Relaxed structures: Cmc21 Sr2Nb2O7(010) on Pa-3 PtP2(100)

3 cells of Sr2Nb2O7(010) on 2 of PtP2(100), with [001] along [010]; the film is strained by +0.0% and −3.9% in the plane and +2.0% along its normal. The learned potential PET-MAD placed the film on the substrate, for up to three pairs of terminations. DFT then relaxed up to 6 Å on each side of the interface, with the rest of the substrate held and the rest of the film rigid, and the same atoms of each slab alone.

The interface (24 Nb, 84 O, 64 P, 32 Pt and 24 Sr atoms), relaxed in r2SCAN+rVV10:
228
Lattice="5.7128 0 0 0 11.4257 0 0 0 64" pbc="T T F"
P 5.02 0.727 7.766
P 3.548 3.588 7.771
P 5.02 6.44 7.766
P 3.548 9.301 7.771
Pt 2.9 0.003 8.449
Pt 5.668 2.86 8.446
Pt 2.9 5.716 8.449
Pt 5.668 8.573 8.446
P 2.221 2.241 8.869
P 0.633 5.098 8.871
P 2.221 7.954 8.869
P 0.633 10.811 8.871
P 5.078 2.217 10.592
P 3.492 5.073 10.594
P 5.078 7.93 10.592
P 3.492 10.786 10.594
Pt 2.852 2.851 11.204
Pt 0.004 5.709 11.205
Pt 2.852 8.563 11.204
Pt 0.004 11.422 11.205
P 2.219 0.636 11.812
P 0.638 3.492 11.811
P 2.219 6.349 11.812
P 0.638 9.205 11.811
P 5.085 0.628 13.416
P 3.484 3.484 13.416
P 5.085 6.341 13.416
P 3.484 9.197 13.416
Pt 2.856 0 14.044
Pt 0 2.856 14.044
Pt 2.856 5.713 14.044
Pt 0 8.569 14.044
P 2.228 2.228 14.672
P 0.628 5.085 14.672
P 2.228 7.941 14.672
P 0.628 10.798 14.672
P 5.085 2.228 16.273
P 3.484 5.085 16.273
P 5.085 7.941 16.273
P 3.484 10.798 16.273
Pt 0 0 16.901
Pt 2.856 2.856 16.901
Pt 0 5.713 16.901
Pt 2.856 8.569 16.901
P 2.228 0.628 17.529
P 0.628 3.484 17.529
P 2.228 6.341 17.529
P 0.628 9.197 17.529
P 5.085 0.628 19.129
P 3.484 3.484 19.129
P 5.085 6.341 19.129
P 3.484 9.197 19.129
Pt 2.856 0 19.757
Pt 0 2.856 19.757
Pt 2.856 5.713 19.757
Pt 0 8.569 19.757
P 2.228 2.228 20.385
P 0.628 5.085 20.385
P 2.228 7.941 20.385
P 0.628 10.798 20.385
P 5.085 2.228 21.986
P 3.484 5.085 21.986
P 5.085 7.941 21.986
P 3.484 10.798 21.986
Pt 0 0 22.613
Pt 2.856 2.856 22.613
Pt 0 5.713 22.613
Pt 2.856 8.569 22.613
P 2.228 0.628 23.241
P 0.628 3.484 23.241
P 2.228 6.341 23.241
P 0.628 9.197 23.241
P 5.086 0.649 24.838
P 3.485 9.211 24.837
P 3.496 3.508 24.863
P 5.088 6.355 24.86
Pt 5.699 8.574 25.446
Pt 2.866 0.009 25.451
Pt 0.004 2.872 25.481
Pt 2.862 5.738 25.509
P 0.638 10.792 26.046
P 2.235 2.233 26.103
P 0.637 5.092 26.116
P 2.208 7.949 26.074
P 3.478 10.888 27.736
P 5.087 2.324 27.776
P 3.542 5.175 27.822
P 5.107 8.031 27.777
Pt 0.02 0.083 28.182
Pt 2.828 2.931 28.235
Pt 2.846 8.67 28.232
Pt 0.074 5.808 28.292
P 2.13 0.793 28.853
P 0.673 3.668 28.929
P 0.721 9.385 28.859
P 2.251 6.542 29.01
O 2.702 6.367 30.595
Sr 4.447 0.761 31.038
O 3.052 2.757 31.122
Sr 4.439 8.457 31.119
O 2.972 10.299 31.081
O 0.24 2.512 31.745
Sr 4.522 4.503 31.727
O 0.121 6.564 31.68
O 0.198 10.332 31.812
Nb 1.861 2.602 32.519
Nb 1.706 6.491 32.502
Nb 1.854 10.296 32.528
O 2.008 4.613 32.74
O 2.25 8.312 32.713
O 2.282 0.753 32.944
O 3.793 2.905 33.907
O 3.804 6.322 33.857
O 3.727 10.159 33.938
O 0.976 6.505 34.339
O 1.004 2.684 34.435
O 0.994 10.223 34.445
Nb 4.957 2.68 35.299
Nb 4.922 6.453 35.305
Nb 4.934 10.255 35.276
O 5.126 0.758 35.545
Sr 2.118 4.562 35.535
Sr 2.089 0.736 35.578
O 5.164 8.341 35.639
Sr 2.105 8.386 35.577
O 5.246 4.582 35.679
O 3.575 2.651 36.69
O 3.575 6.46 36.69
O 3.575 10.268 36.69
O 0.715 2.658 37.142
O 0.715 6.466 37.142
O 0.715 10.275 37.142
O 2.322 0.756 38.2
O 2.322 4.565 38.2
O 2.322 8.373 38.2
Sr 4.962 0.756 38.27
Sr 4.962 4.564 38.27
Sr 4.962 8.373 38.27
Nb 2.093 2.671 38.53
Nb 2.093 6.48 38.53
Nb 2.093 10.289 38.53
O 3.846 2.65 39.446
O 3.846 6.459 39.446
O 3.846 10.267 39.446
O 0.959 2.643 39.953
O 0.959 6.452 39.953
O 0.959 10.26 39.953
O 5.05 0.75 40.965
O 5.05 4.558 40.965
O 5.05 8.367 40.965
Nb 4.76 2.658 41.307
Nb 4.76 6.467 41.307
Nb 4.76 10.275 41.307
O 3.247 2.655 42.315
O 3.247 6.464 42.315
O 3.247 10.273 42.315
Sr 1.692 0.759 42.565
Sr 1.692 4.567 42.565
Sr 1.692 8.376 42.565
O 0.218 2.657 42.77
O 0.218 6.465 42.77
O 0.218 10.274 42.77
O 3.078 0.751 44.649
O 3.078 4.56 44.649
O 3.078 8.368 44.649
Sr 4.553 2.659 44.856
Sr 4.553 6.467 44.856
Sr 4.553 10.276 44.856
O 0.396 0.746 45.101
O 0.396 4.555 45.101
O 0.396 8.363 45.101
Nb 1.906 0.747 46.111
Nb 1.906 4.556 46.111
Nb 1.906 8.365 46.111
O 2.189 2.651 46.452
O 2.189 6.46 46.452
O 2.189 10.268 46.452
O 3.812 0.743 47.469
O 3.812 4.551 47.469
O 3.812 8.36 47.469
O 0.99 0.745 47.973
O 0.99 4.553 47.973
O 0.99 8.362 47.973
Nb 4.951 0.77 48.889
Nb 4.951 4.579 48.889
Nb 4.951 8.387 48.889
Sr 2.108 2.658 49.147
Sr 2.108 6.466 49.147
Sr 2.108 10.275 49.147
O 5.176 2.662 49.214
O 5.176 6.471 49.214
O 5.176 10.279 49.214
O 3.575 0.747 50.279
O 3.575 4.556 50.279
O 3.575 8.364 50.279
O 0.715 0.754 50.731
O 0.715 4.562 50.731
O 0.715 8.371 50.731
O 2.325 2.656 51.774
O 2.325 6.465 51.774
O 2.325 10.274 51.774
Sr 4.973 2.66 51.87
Sr 4.973 6.469 51.87
Sr 4.973 10.277 51.87
Nb 2.123 0.753 52.104
Nb 2.123 4.562 52.104
Nb 2.123 8.37 52.104
O 3.85 0.755 53.02
O 3.85 4.563 53.02
O 3.85 8.372 53.02
O 1.012 0.752 53.563
O 1.012 4.56 53.563
O 1.012 8.369 53.563
O 4.952 2.66 54.542
O 4.952 6.469 54.542
O 4.952 10.277 54.542
Nb 4.677 0.755 54.981
Nb 4.677 4.564 54.981
Nb 4.677 8.372 54.981
Sr 1.622 2.662 55.581
Sr 1.622 6.47 55.581
Sr 1.622 10.279 55.581
O 3.122 0.755 55.894
O 3.122 4.563 55.894
O 3.122 8.372 55.894
O 0.244 0.754 56.28
O 0.244 4.562 56.28
O 0.244 8.371 56.28

The strained slab of Cmc21 Sr2Nb2O7(010) alone (24 Nb, 84 O and 24 Sr atoms), relaxed in r2SCAN+rVV10:
132
Lattice="5.7128 0 0 0 11.4257 0 0 0 38.4" pbc="T T F"
O 3.115 2.631 6.63
O 3.115 6.439 6.631
O 3.115 10.246 6.631
O 0.285 2.63 7.023
O 0.285 6.439 7.022
O 0.285 10.249 7.022
Sr 4.497 0.726 7.318
Sr 4.498 4.535 7.321
Sr 4.498 8.344 7.323
Nb 1.842 2.631 7.933
Nb 1.841 6.439 7.933
Nb 1.842 10.248 7.933
O 2.101 0.726 8.377
O 2.099 4.535 8.378
O 2.097 8.343 8.377
O 3.844 2.632 9.359
O 3.844 6.441 9.36
O 3.844 10.245 9.359
O 0.975 2.63 9.89
O 0.975 6.438 9.89
O 0.975 10.248 9.89
Nb 4.973 2.63 10.81
Nb 4.973 6.439 10.81
Nb 4.973 10.247 10.81
Sr 2.11 0.727 11.037
Sr 2.11 4.535 11.037
Sr 2.11 8.344 11.036
O 5.174 0.726 11.136
O 5.175 4.534 11.136
O 5.176 8.343 11.137
O 3.566 2.626 12.18
O 3.566 6.434 12.18
O 3.566 10.243 12.18
O 0.705 2.632 12.633
O 0.705 6.441 12.633
O 0.705 10.249 12.633
O 2.312 0.731 13.69
O 2.312 4.539 13.69
O 2.312 8.348 13.69
Sr 4.953 0.73 13.76
Sr 4.953 4.539 13.76
Sr 4.953 8.347 13.76
Nb 2.084 2.646 14.02
Nb 2.084 6.454 14.02
Nb 2.084 10.263 14.02
O 3.836 2.624 14.936
O 3.836 6.433 14.936
O 3.836 10.242 14.936
O 0.949 2.617 15.443
O 0.949 6.426 15.443
O 0.949 10.235 15.443
O 5.041 0.724 16.456
O 5.041 4.533 16.456
O 5.041 8.341 16.456
Nb 4.75 2.633 16.797
Nb 4.75 6.441 16.797
Nb 4.75 10.25 16.797
O 3.238 2.63 17.805
O 3.238 6.438 17.805
O 3.238 10.247 17.805
Sr 1.683 0.733 18.055
Sr 1.683 4.542 18.055
Sr 1.683 8.35 18.055
O 0.209 2.631 18.261
O 0.209 6.44 18.261
O 0.209 10.248 18.261
O 3.069 0.726 20.139
O 3.069 4.534 20.139
O 3.069 8.343 20.139
Sr 4.544 2.633 20.346
Sr 4.544 6.442 20.346
Sr 4.544 10.25 20.346
O 0.386 0.72 20.591
O 0.386 4.529 20.591
O 0.386 8.338 20.591
Nb 1.897 0.722 21.601
Nb 1.897 4.53 21.601
Nb 1.897 8.339 21.601
O 2.18 2.625 21.942
O 2.18 6.434 21.942
O 2.18 10.242 21.942
O 3.803 0.717 22.959
O 3.803 4.526 22.959
O 3.803 8.334 22.959
O 0.981 0.719 23.463
O 0.981 4.528 23.463
O 0.981 8.336 23.463
Nb 4.942 0.744 24.379
Nb 4.942 4.553 24.379
Nb 4.942 8.361 24.379
Sr 2.099 2.632 24.637
Sr 2.099 6.441 24.637
Sr 2.099 10.249 24.637
O 5.167 2.636 24.704
O 5.167 6.445 24.704
O 5.167 10.254 24.704
O 3.566 0.721 25.769
O 3.566 4.53 25.769
O 3.566 8.339 25.769
O 0.705 0.728 26.221
O 0.705 4.537 26.221
O 0.705 8.345 26.221
O 2.316 2.631 27.264
O 2.316 6.439 27.264
O 2.316 10.248 27.264
Sr 4.964 2.634 27.36
Sr 4.964 6.443 27.36
Sr 4.964 10.252 27.36
Nb 2.114 0.727 27.594
Nb 2.114 4.536 27.594
Nb 2.114 8.345 27.594
O 3.841 0.729 28.511
O 3.841 4.537 28.511
O 3.841 8.346 28.511
O 1.003 0.726 29.053
O 1.003 4.535 29.053
O 1.003 8.343 29.053
O 4.943 2.635 30.032
O 4.943 6.443 30.032
O 4.943 10.252 30.032
Nb 4.668 0.73 30.471
Nb 4.668 4.538 30.471
Nb 4.668 8.347 30.471
Sr 1.613 2.636 31.071
Sr 1.613 6.445 31.071
Sr 1.613 10.253 31.071
O 3.113 0.729 31.384
O 3.113 4.537 31.384
O 3.113 8.346 31.384
O 0.235 0.728 31.77
O 0.235 4.537 31.77
O 0.235 8.345 31.77
